Computed properties of MgScTe2I (P2/m)

This crystal was built from MgAlSe2I (P2/m; itself a randomly generated crystal) by replacing Al by In, then replacing Se by Te, then replacing In by Sc.

PBEsol: plane-wave DFT (VASP), gave the structure
PET-OMAD-S: machine-learned potential, relaxed for itself

Computing times, on virtual CPUs of a shared server
Method | k-points | One run
PBEsol (VASP) | 9×10×5 | 3.2 min on 1 CPU
PET-OMAD-S | n/a | under 1 s on 1 CPU
One run is the wall time to compute the 5-atom cell from scratch, at fixed geometry with those k-points, plus any analysis of its bands, orbitals and charges, which differs between methods.

A machine-learned potential finds that this structure, once disturbed, distorts and gains at least 107 meV per atom. The formation energy's elemental references include the I2 molecule.

The crystal is monoclinic (P2/m). Its primitive cell in JSON:
{"lattice_angstrom": [[-1.054, 0.0, -3.885], [0.0, 3.9597, 0.0], [9.306, 0.0, 0.1755]], "species": ["Mg", "Sc", "Te", "Te", "I"], "fractional": [[0.5, 0.5, 0.5], [0.5, 0.0, 0.0], [0.7563, 0.5, 0.82], [0.2437, 0.5, 0.18], [0.0, 0.0, 0.5]]}

Mg has 4 I at 2.82 and 2 Te at 2.87 Å; Sc has 4 Te at 2.96 Å.

Property | Method and value
Formation energy (eV/atom) | PBEsol gives −0.864, PET-OMAD-S gives −0.867
Volume per atom (Å³) | PBEsol gives 28.49, PET-OMAD-S gives 28.84

It has no band gap in PBEsol. Local-orbital PBE in the program SIESTA disagrees on the volume per atom, giving 31.27 Å³.

At 0 K, PET-OMAD-S finds it unstable against strain.